Relaxed structures from a DFT study of Al(CH3) adsorbed on Mo(321)

They can include metastable forms and reference structures, such as a clean host or a free molecule. Learned potentials proposed many of the starting structures, and made any amorphous part.

A slab (AlCH3Mo66), relaxed in rev-vdW-DF2 with the first 30 atoms held:
71
Lattice="9.9571 0 0 -1.9914 11.1768 0 0 0 25" pbc="T T F"
Mo 0 0 6
Mo 7.966 1.863 6
Mo 5.974 3.726 6
Mo 3.983 5.588 6
Mo 1.991 7.451 6
Mo 0 9.314 6
Mo 2.987 0.532 6.841
Mo 0.996 2.395 6.841
Mo 8.961 4.258 6.841
Mo 6.97 6.121 6.841
Mo 4.978 7.983 6.841
Mo 2.987 9.846 6.841
Mo 5.974 1.065 7.683
Mo 3.983 2.927 7.683
Mo 1.991 4.79 7.683
Mo 0 6.653 7.683
Mo 7.966 8.516 7.683
Mo 5.974 10.379 7.683
Mo 8.961 1.597 8.525
Mo 6.97 3.46 8.525
Mo 4.978 5.322 8.525
Mo 2.987 7.185 8.525
Mo 0.996 9.048 8.525
Mo -0.996 10.911 8.525
Mo 3.983 0.266 9.366
Mo 1.991 2.129 9.366
Mo 0 3.992 9.366
Mo 7.966 5.854 9.366
Mo 5.974 7.717 9.366
Mo 3.983 9.58 9.366
Mo 6.99 0.798 10.214
Mo 5 2.655 10.217
Mo 3.006 4.516 10.225
Mo 1.016 6.37 10.217
Mo -0.979 8.239 10.199
Mo 6.992 10.105 10.217
Mo 0.043 1.311 11.067
Mo 8.008 3.171 11.072
Mo 6.013 5.032 11.071
Mo 4.024 6.89 11.071
Mo 2.029 8.751 11.06
Mo 0.043 10.623 11.067
Mo 3.028 1.827 11.915
Mo 1.032 3.704 11.92
Mo -0.958 5.557 11.897
Mo 6.993 7.436 11.9
Mo 5.032 9.309 11.887
Mo 3.023 11.157 11.914
Mo -0.02 7.977 12.701
Mo 7.988 0.529 12.772
Mo 6.006 2.388 12.773
Mo 4.012 4.233 12.786
Mo 2.019 6.095 12.824
Mo 7.983 9.857 12.757
Mo 0.975 1.065 13.484
Mo 8.939 2.961 13.497
Mo 6.96 4.817 13.487
Mo 4.953 6.66 13.495
Mo 3.006 8.529 13.492
Mo 0.966 10.366 13.545
Mo 3.967 1.561 14.23
Mo 1.968 3.417 14.244
Mo 7.935 7.201 14.193
Mo 5.957 9.043 14.214
Mo 3.958 10.896 14.229
Mo 0.052 5.27 14.321
Al 1.095 7.652 15.061
H -0.151 5.51 16.501
C 0.467 6.446 16.591
H 1.349 6.152 17.18
H -0.172 7.099 17.21

A slab (AlCH3Mo66), relaxed in rev-vdW-DF2 with the first 30 atoms held:
71
Lattice="9.9571 0 0 -1.9914 11.1768 0 0 0 25" pbc="T T F"
Mo 0 0 6
Mo 7.966 1.863 6
Mo 5.974 3.726 6
Mo 3.983 5.588 6
Mo 1.991 7.451 6
Mo 0 9.314 6
Mo 2.987 0.532 6.841
Mo 0.996 2.395 6.841
Mo 8.961 4.258 6.841
Mo 6.97 6.121 6.841
Mo 4.978 7.983 6.841
Mo 2.987 9.846 6.841
Mo 5.974 1.065 7.683
Mo 3.983 2.927 7.683
Mo 1.991 4.79 7.683
Mo 0 6.653 7.683
Mo 7.966 8.516 7.683
Mo 5.974 10.379 7.683
Mo 8.961 1.597 8.525
Mo 6.97 3.46 8.525
Mo 4.978 5.322 8.525
Mo 2.987 7.185 8.525
Mo 0.996 9.048 8.525
Mo -0.996 10.911 8.525
Mo 3.983 0.266 9.366
Mo 1.991 2.129 9.366
Mo 0 3.992 9.366
Mo 7.966 5.854 9.366
Mo 5.974 7.717 9.366
Mo 3.983 9.58 9.366
Mo 6.982 0.792 10.188
Mo 4.998 2.659 10.213
Mo 3.005 4.524 10.215
Mo 1.016 6.383 10.219
Mo -0.976 8.245 10.229
Mo 6.992 10.095 10.215
Mo 0.046 1.301 11.058
Mo 8.006 3.177 11.062
Mo 6.016 5.037 11.067
Mo 4.025 6.899 11.074
Mo 2.032 8.761 11.072
Mo 0.036 10.618 11.071
Mo 3.036 1.855 11.894
Mo 1.033 3.704 11.916
Mo -0.954 5.553 11.917
Mo 7.013 7.428 11.917
Mo 5.01 9.293 11.909
Mo 2.992 11.175 11.864
Mo 7.932 0.53 12.657
Mo 5.975 2.392 12.75
Mo 3.996 4.256 12.773
Mo 2.015 6.116 12.773
Mo 0.03 7.961 12.792
Mo 8.003 9.819 12.844
Mo 1.005 1.081 13.507
Mo 8.921 2.916 13.541
Mo 6.942 4.797 13.485
Mo 4.945 6.675 13.49
Mo 2.984 8.562 13.489
Mo 1.013 10.397 13.484
Mo 4.007 1.574 14.218
Mo 1.965 3.445 14.229
Mo -0.017 5.283 14.229
Mo 7.937 7.146 14.246
Mo 5.992 9.009 14.285
Mo 4.052 10.942 14.278
Al 8.959 0.272 15.005
C 5.494 10.322 16.256
H 4.432 10.647 16.451
H 5.555 9.261 16.588
H 6.051 10.874 17.045

A slab (AlCH3Mo66), relaxed in rev-vdW-DF2 with the first 30 atoms held:
71
Lattice="9.9571 0 0 -1.9914 11.1768 0 0 0 25" pbc="T T F"
Mo 0 0 6
Mo 7.966 1.863 6
Mo 5.974 3.726 6
Mo 3.983 5.588 6
Mo 1.991 7.451 6
Mo 0 9.314 6
Mo 2.987 0.532 6.841
Mo 0.996 2.395 6.841
Mo 8.961 4.258 6.841
Mo 6.97 6.121 6.841
Mo 4.978 7.983 6.841
Mo 2.987 9.846 6.841
Mo 5.974 1.065 7.683
Mo 3.983 2.927 7.683
Mo 1.991 4.79 7.683
Mo 0 6.653 7.683
Mo 7.966 8.516 7.683
Mo 5.974 10.379 7.683
Mo 8.961 1.597 8.525
Mo 6.97 3.46 8.525
Mo 4.978 5.322 8.525
Mo 2.987 7.185 8.525
Mo 0.996 9.048 8.525
Mo -0.996 10.911 8.525
Mo 3.983 0.266 9.366
Mo 1.991 2.129 9.366
Mo 0 3.992 9.366
Mo 7.966 5.854 9.366
Mo 5.974 7.717 9.366
Mo 3.983 9.58 9.366
Mo 6.987 0.794 10.219
Mo 4.994 2.657 10.229
Mo 3.009 4.51 10.22
Mo 1.014 6.376 10.204
Mo -0.973 8.238 10.219
Mo 6.988 10.108 10.212
Mo 0.034 1.306 11.068
Mo 8.002 3.169 11.071
Mo 6.011 5.027 11.072
Mo 4.024 6.889 11.061
Mo 2.033 8.759 11.069
Mo 0.041 10.623 11.065
Mo 3.026 1.839 11.911
Mo 1.032 3.699 11.907
Mo -0.964 5.571 11.907
Mo 7.02 7.44 11.887
Mo 5.018 9.296 11.91
Mo 3.02 11.15 11.915
Mo 1.987 6.122 12.739
Mo 7.978 0.527 12.774
Mo 5.995 2.381 12.787
Mo 0.018 7.985 12.761
Mo 7.984 9.842 12.772
Mo 4.013 4.245 12.852
Mo 0.944 1.055 13.48
Mo 8.929 2.958 13.49
Mo 6.958 4.802 13.497
Mo 4.995 6.677 13.48
Mo 2.964 8.513 13.515
Mo 0.966 10.392 13.483
Mo 3.94 1.569 14.24
Mo 1.953 3.39 14.233
Mo 0.02 5.319 14.242
Mo 7.955 7.165 14.208
Mo 5.946 9.026 14.226
Mo 3.959 10.884 14.223
Al 3.009 5.843 15.174
C 3.13 5.989 17.146
H 4.185 6.04 17.454
H 2.629 6.912 17.478
H 2.658 5.137 17.657

A slab (AlCH3Mo66), relaxed in rev-vdW-DF2 with the first 30 atoms held:
71
Lattice="9.9571 0 0 -1.9914 11.1768 0 0 0 25" pbc="T T F"
Mo 0 0 6
Mo 7.966 1.863 6
Mo 5.974 3.726 6
Mo 3.983 5.588 6
Mo 1.991 7.451 6
Mo 0 9.314 6
Mo 2.987 0.532 6.841
Mo 0.996 2.395 6.841
Mo 8.961 4.258 6.841
Mo 6.97 6.121 6.841
Mo 4.978 7.983 6.841
Mo 2.987 9.846 6.841
Mo 5.974 1.065 7.683
Mo 3.983 2.927 7.683
Mo 1.991 4.79 7.683
Mo 0 6.653 7.683
Mo 7.966 8.516 7.683
Mo 5.974 10.379 7.683
Mo 8.961 1.597 8.525
Mo 6.97 3.46 8.525
Mo 4.978 5.322 8.525
Mo 2.987 7.185 8.525
Mo 0.996 9.048 8.525
Mo -0.996 10.911 8.525
Mo 3.983 0.266 9.366
Mo 1.991 2.129 9.366
Mo 0 3.992 9.366
Mo 7.966 5.854 9.366
Mo 5.974 7.717 9.366
Mo 3.983 9.58 9.366
Mo 6.992 0.785 10.22
Mo 4.996 2.651 10.204
Mo 3.009 4.513 10.219
Mo 1.014 6.383 10.212
Mo -0.979 8.245 10.219
Mo 6.985 10.108 10.229
Mo 0.037 1.301 11.073
Mo 8.007 3.163 11.062
Mo 6.015 5.033 11.068
Mo 4.024 6.897 11.065
Mo 2.025 8.757 11.068
Mo 0.036 10.62 11.071
Mo 3.018 1.845 11.907
Mo 1.046 3.715 11.887
Mo -0.957 5.57 11.91
Mo 7.003 7.425 11.915
Mo 5.018 9.29 11.911
Mo 3.023 11.15 11.907
Mo 5.97 2.397 12.739
Mo 4 4.259 12.761
Mo 2.01 6.117 12.772
Mo 0.012 7.978 12.774
Mo 7.986 9.832 12.787
Mo 7.996 0.52 12.852
Mo 0.983 1.076 13.497
Mo 8.977 2.951 13.48
Mo 6.946 4.787 13.515
Mo 4.949 6.666 13.483
Mo 2.936 8.507 13.48
Mo 0.963 10.409 13.49
Mo 4.002 1.593 14.241
Mo 1.98 3.439 14.208
Mo -0.028 5.3 14.226
Mo 7.942 7.159 14.223
Mo 5.931 9.02 14.24
Mo 3.945 10.841 14.233
Al 6.99 2.12 15.174
C 7.093 2.257 17.147
H 8.128 2.461 17.458
H 6.458 3.088 17.493
H 6.754 1.336 17.644

A slab (AlCH3Mo66), relaxed in rev-vdW-DF2 with the first 30 atoms held:
71
Lattice="9.9571 0 0 -1.9914 11.1768 0 0 0 25" pbc="T T F"
Mo 0 0 6
Mo 7.966 1.863 6
Mo 5.974 3.726 6
Mo 3.983 5.588 6
Mo 1.991 7.451 6
Mo 0 9.314 6
Mo 2.987 0.532 6.841
Mo 0.996 2.395 6.841
Mo 8.961 4.258 6.841
Mo 6.97 6.121 6.841
Mo 4.978 7.983 6.841
Mo 2.987 9.846 6.841
Mo 5.974 1.065 7.683
Mo 3.983 2.927 7.683
Mo 1.991 4.79 7.683
Mo 0 6.653 7.683
Mo 7.966 8.516 7.683
Mo 5.974 10.379 7.683
Mo 8.961 1.597 8.525
Mo 6.97 3.46 8.525
Mo 4.978 5.322 8.525
Mo 2.987 7.185 8.525
Mo 0.996 9.048 8.525
Mo -0.996 10.911 8.525
Mo 3.983 0.266 9.366
Mo 1.991 2.129 9.366
Mo 0 3.992 9.366
Mo 7.966 5.854 9.366
Mo 5.974 7.717 9.366
Mo 3.983 9.58 9.366
Mo 6.988 0.794 10.212
Mo 4.995 2.657 10.219
Mo 3.002 4.52 10.229
Mo 1.018 6.373 10.22
Mo -0.978 8.239 10.204
Mo 6.992 10.101 10.219
Mo 0.041 1.309 11.065
Mo 8 3.169 11.068
Mo 6.01 5.032 11.071
Mo 4.02 6.889 11.073
Mo 2.032 8.752 11.062
Mo 0.041 10.622 11.068
Mo 3.02 1.836 11.915
Mo 1.035 3.702 11.911
Mo -0.959 5.562 11.907
Mo 7.001 7.434 11.907
Mo 5.029 9.303 11.887
Mo 3.026 11.159 11.91
Mo -0.004 7.985 12.739
Mo 7.984 0.528 12.772
Mo 5.987 2.39 12.774
Mo 4.003 4.244 12.787
Mo 7.983 9.848 12.76
Mo 2.022 6.109 12.852
Mo 0.966 1.077 13.483
Mo 8.91 2.918 13.48
Mo 6.937 4.821 13.49
Mo 4.966 6.665 13.497
Mo 3.003 8.54 13.48
Mo 0.972 10.376 13.515
Mo 3.959 1.571 14.223
Mo 1.948 3.432 14.24
Mo -0.038 5.252 14.234
Mo 7.986 7.182 14.241
Mo 5.964 9.027 14.208
Mo 3.955 10.889 14.226
Al 1.016 7.707 15.174
C 1.123 7.849 17.147
H 2.172 7.966 17.459
H 0.562 8.736 17.483
H 0.705 6.965 17.65
